Relaxed structures: Ni(111) on WO3(−101) (monoclinic tungsten trioxide structure)

The metal film is strained to fit the substrate, and the learned potential PET-MAD placed it. DFT then relaxed the substrate's upper half and the film's two nearest planes, with the rest of the film rigid.

The substrate's slab alone (96 O and 32 W atoms), relaxed in r2SCAN+rVV10:
128
Lattice="0 7.4324 0 -15.2388 0 0 0 0 34.8367" pbc="T T F"
O -11.168 0.102 5.5
O -3.549 0.102 5.5
O -10.736 3.643 5.501
O -3.116 3.643 5.501
W -11.04 0.087 7.182
W -3.421 0.087 7.182
W -10.818 3.783 7.18
W -3.199 3.783 7.18
O -10.7 5.615 7.352
O -3.081 5.615 7.352
O -11.15 1.896 7.521
O -3.531 1.896 7.521
O -9.256 0.184 7.977
O -1.636 0.184 7.977
O -9.154 3.516 8.002
O -1.534 3.516 8.002
O -12.568 3.947 8.006
O -4.948 3.947 8.006
O -12.684 7.19 8.013
O -5.064 7.19 8.013
O -13.097 1.789 9.605
O -5.478 1.789 9.605
O -14.658 3.962 9.605
O -7.039 3.962 9.605
O -14.818 7.053 9.626
O -7.199 7.053 9.626
O -9.336 5.498 9.701
O -1.716 5.498 9.701
W -12.655 3.512 9.832
W -5.035 3.512 9.832
W -9.236 7.284 9.821
W -1.616 7.284 9.821
W -8.735 3.585 9.886
W -1.115 3.585 9.886
W -13.09 7.227 9.907
W -5.47 7.227 9.907
O -10.971 0.192 10.033
O -3.351 0.192 10.033
O -8.686 1.796 10.076
O -1.067 1.796 10.076
O -10.899 3.38 10.058
O -3.28 3.38 10.058
O -12.616 5.517 10.191
O -4.997 5.517 10.191
O -13.131 0.277 11.705
O -5.512 0.277 11.705
O -13.153 3.433 11.713
O -5.533 3.433 11.713
O -8.776 3.978 11.703
O -1.157 3.978 11.703
O -8.792 7.16 11.707
O -1.172 7.16 11.707
O -10.873 0.377 13.228
O -3.254 0.377 13.228
O -10.969 3.509 13.229
O -3.35 3.509 13.229
O -12.62 5.64 13.18
O -5.001 5.64 13.18
O -8.666 1.931 13.272
O -1.046 1.931 13.272
W -8.751 0.159 13.502
W -1.131 0.159 13.502
W -13.065 3.93 13.497
W -5.446 3.93 13.497
W -12.588 0.213 13.574
W -4.968 0.213 13.574
W -9.283 3.876 13.569
W -1.663 3.876 13.569
O -14.786 4.099 13.81
O -7.166 4.1 13.813
O -9.372 5.647 13.782
O -1.754 5.65 13.78
O -14.68 7.219 13.815
O -7.06 7.218 13.814
O -13.047 1.925 13.854
O -5.428 1.926 13.857
O -9.236 0.282 15.375
O -1.626 0.286 15.376
O -9.23 3.44 15.378
O -1.607 3.448 15.373
O -12.523 3.981 15.351
O -4.908 3.978 15.359
O -12.506 7.18 15.362
O -4.879 7.184 15.359
O -1.09 5.549 16.9
O -8.674 5.619 16.906
O -14.685 0.265 17.036
O -7.066 0.256 17.046
O -4.781 1.821 16.999
O -12.445 1.895 16.99
O -6.996 3.453 17.037
O -14.62 3.442 17.054
W -9.223 0.124 17.228
W -12.921 0.164 17.227
W -4.842 3.61 17.183
W -8.723 3.844 17.205
W -12.492 3.888 17.208
W -5.336 7.314 17.244
W -1.575 7.257 17.177
W -1.142 3.546 17.258
O -3.144 4.003 17.448
O -10.76 4.064 17.448
O -5.442 5.529 17.357
O -13.012 5.601 17.373
O -1.577 1.816 17.475
O -9.24 1.898 17.482
O -3.301 7.077 17.456
O -10.922 7.154 17.466
O -12.974 0.215 19.095
O -5.344 0.186 19.097
O -12.868 3.531 19.074
O -5.248 3.532 19.067
O -1.065 3.947 19.09
O -8.678 3.952 19.08
O -8.774 7.208 19.075
O -1.169 7.212 19.067
O -14.869 1.886 19.608
O -7.243 1.879 19.552
O -14.421 5.605 19.648
O -6.805 5.597 19.713
W -14.752 0.041 19.892
W -7.114 0.046 19.901
W -6.925 3.738 19.888
W -14.54 3.755 19.892
O -14.875 0.021 21.573
O -7.222 0.085 21.583
O -6.833 3.629 21.568
O -14.432 3.7 21.574

The substrate's slab alone (96 O and 32 W atoms), relaxed in r2SCAN+rVV10:
128
Lattice="0 7.4324 0 -15.2388 0 0 0 0 34.8367" pbc="T T F"
O -11.168 0.102 5.5
O -3.549 0.102 5.5
O -10.736 3.643 5.501
O -3.116 3.643 5.501
W -11.04 0.087 7.182
W -3.421 0.087 7.182
W -10.818 3.783 7.18
W -3.199 3.783 7.18
O -10.7 5.615 7.352
O -3.081 5.615 7.352
O -11.15 1.896 7.521
O -3.531 1.896 7.521
O -9.256 0.184 7.977
O -1.636 0.184 7.977
O -9.154 3.516 8.002
O -1.534 3.516 8.002
O -12.568 3.947 8.006
O -4.948 3.947 8.006
O -12.684 7.19 8.013
O -5.064 7.19 8.013
O -13.097 1.789 9.605
O -5.478 1.789 9.605
O -14.658 3.962 9.605
O -7.039 3.962 9.605
O -14.818 7.053 9.626
O -7.199 7.053 9.626
O -9.336 5.498 9.701
O -1.716 5.498 9.701
W -12.655 3.512 9.832
W -5.035 3.512 9.832
W -9.236 7.284 9.821
W -1.616 7.284 9.821
W -8.735 3.585 9.886
W -1.115 3.585 9.886
W -13.09 7.227 9.907
W -5.47 7.227 9.907
O -10.971 0.192 10.033
O -3.351 0.192 10.033
O -8.686 1.796 10.076
O -1.067 1.796 10.076
O -10.899 3.38 10.058
O -3.28 3.38 10.058
O -12.616 5.517 10.191
O -4.997 5.517 10.191
O -13.131 0.277 11.705
O -5.512 0.277 11.705
O -13.153 3.433 11.713
O -5.533 3.433 11.713
O -8.776 3.978 11.703
O -1.157 3.978 11.703
O -8.792 7.16 11.707
O -1.172 7.16 11.707
O -10.873 0.377 13.228
O -3.254 0.377 13.228
O -10.969 3.509 13.229
O -3.35 3.509 13.229
O -12.62 5.64 13.18
O -5.001 5.64 13.18
O -8.666 1.931 13.272
O -1.046 1.931 13.272
W -8.751 0.159 13.502
W -1.131 0.159 13.502
W -13.065 3.93 13.497
W -5.446 3.93 13.497
W -12.588 0.213 13.574
W -4.968 0.213 13.574
W -9.283 3.876 13.569
W -1.663 3.876 13.569
O -14.786 4.099 13.807
O -7.166 4.099 13.807
O -9.372 5.649 13.765
O -1.753 5.649 13.765
O -14.676 7.221 13.807
O -7.056 7.221 13.807
O -13.043 1.924 13.858
O -5.424 1.924 13.858
O -9.24 0.246 15.372
O -1.62 0.246 15.372
O -9.231 3.458 15.368
O -1.612 3.458 15.368
O -12.537 3.981 15.368
O -4.917 3.981 15.368
O -12.506 7.159 15.361
O -4.887 7.159 15.361
O -13.049 1.796 16.89
O -5.43 1.796 16.89
O -9.356 5.507 17.011
O -1.736 5.507 17.011
O -14.75 7.08 17.025
O -7.13 7.08 17.025
O -14.683 3.912 17.051
O -7.063 3.912 17.051
W -12.565 3.501 17.169
W -4.946 3.501 17.169
W -12.994 7.218 17.242
W -5.374 7.218 17.242
W -9.295 7.295 17.193
W -1.676 7.295 17.193
W -8.798 3.563 17.253
W -1.179 3.563 17.253
O -8.69 1.778 17.365
O -1.07 1.778 17.365
O -10.835 3.321 17.441
O -3.216 3.321 17.441
O -10.99 0.252 17.462
O -3.371 0.252 17.462
O -12.542 5.501 17.462
O -4.923 5.501 17.462
O -13.075 0.223 19.069
O -5.456 0.223 19.069
O -12.967 3.477 19.061
O -5.348 3.477 19.061
O -8.783 3.893 19.1
O -1.164 3.893 19.1
O -8.876 7.236 19.074
O -1.257 7.236 19.074
O -14.505 5.61 19.554
O -6.886 5.61 19.554
O -14.943 1.896 19.709
O -7.324 1.896 19.709
W -14.825 0.066 19.891
W -7.206 0.066 19.891
W -14.616 3.8 19.889
W -6.997 3.8 19.889
O -14.495 3.81 21.57
O -6.876 3.81 21.57
O -14.902 7.368 21.571
O -7.283 7.368 21.571

The strained film alone (84 Ni atoms), relaxed in r2SCAN+rVV10:
84
Lattice="0 7.4324 0 -15.2388 0 0 0 0 34.8367" pbc="T T F"
Ni -13.504 0.146 23.905
Ni -9.15 0.5 23.905
Ni -4.797 0.854 23.905
Ni -0.443 1.208 23.905
Ni -11.327 1.562 23.905
Ni -6.973 1.916 23.905
Ni -2.62 2.27 23.905
Ni -13.504 2.624 23.905
Ni -9.15 2.978 23.905
Ni -4.797 3.332 23.905
Ni -0.443 3.686 23.905
Ni -11.327 4.04 23.905
Ni -6.973 4.393 23.905
Ni -2.62 4.747 23.905
Ni -13.504 5.101 23.905
Ni -9.15 5.455 23.905
Ni -4.797 5.809 23.905
Ni -0.443 6.163 23.905
Ni -11.327 6.517 23.905
Ni -6.973 6.871 23.905
Ni -2.62 7.225 23.905
Ni -12.07 0.316 25.862
Ni -7.716 0.67 25.862
Ni -3.362 1.024 25.862
Ni -14.247 1.378 25.862
Ni -9.893 1.732 25.862
Ni -5.539 2.086 25.862
Ni -1.185 2.44 25.862
Ni -12.07 2.794 25.862
Ni -7.716 3.147 25.862
Ni -3.362 3.501 25.862
Ni -14.247 3.855 25.862
Ni -9.893 4.209 25.862
Ni -5.539 4.563 25.862
Ni -1.185 4.917 25.862
Ni -12.07 5.271 25.862
Ni -7.716 5.625 25.862
Ni -3.362 5.979 25.862
Ni -14.247 6.333 25.862
Ni -9.893 6.687 25.862
Ni -5.539 7.041 25.862
Ni -1.185 7.394 25.862
Ni -14.996 0.133 27.825
Ni -10.642 0.487 27.825
Ni -6.288 0.841 27.825
Ni -1.934 1.195 27.825
Ni -12.819 1.549 27.825
Ni -8.465 1.903 27.825
Ni -4.111 2.257 27.825
Ni -14.996 2.611 27.825
Ni -10.642 2.965 27.825
Ni -6.288 3.318 27.825
Ni -1.934 3.672 27.825
Ni -12.819 4.026 27.825
Ni -8.465 4.38 27.825
Ni -4.111 4.734 27.825
Ni -14.996 5.088 27.825
Ni -10.642 5.442 27.825
Ni -6.288 5.796 27.825
Ni -1.934 6.15 27.825
Ni -12.819 6.504 27.825
Ni -8.465 6.858 27.825
Ni -4.111 7.212 27.825
Ni -13.545 0.251 29.827
Ni -9.191 0.605 29.827
Ni -4.837 0.959 29.827
Ni -0.483 1.313 29.827
Ni -11.368 1.667 29.827
Ni -7.014 2.021 29.827
Ni -2.66 2.375 29.827
Ni -13.545 2.729 29.827
Ni -9.191 3.083 29.827
Ni -4.837 3.436 29.827
Ni -0.483 3.79 29.827
Ni -11.368 4.144 29.827
Ni -7.014 4.498 29.827
Ni -2.66 4.852 29.827
Ni -13.545 5.206 29.827
Ni -9.191 5.56 29.827
Ni -4.837 5.914 29.827
Ni -0.483 6.268 29.827
Ni -11.368 6.622 29.827
Ni -7.014 6.976 29.827
Ni -2.66 7.33 29.827
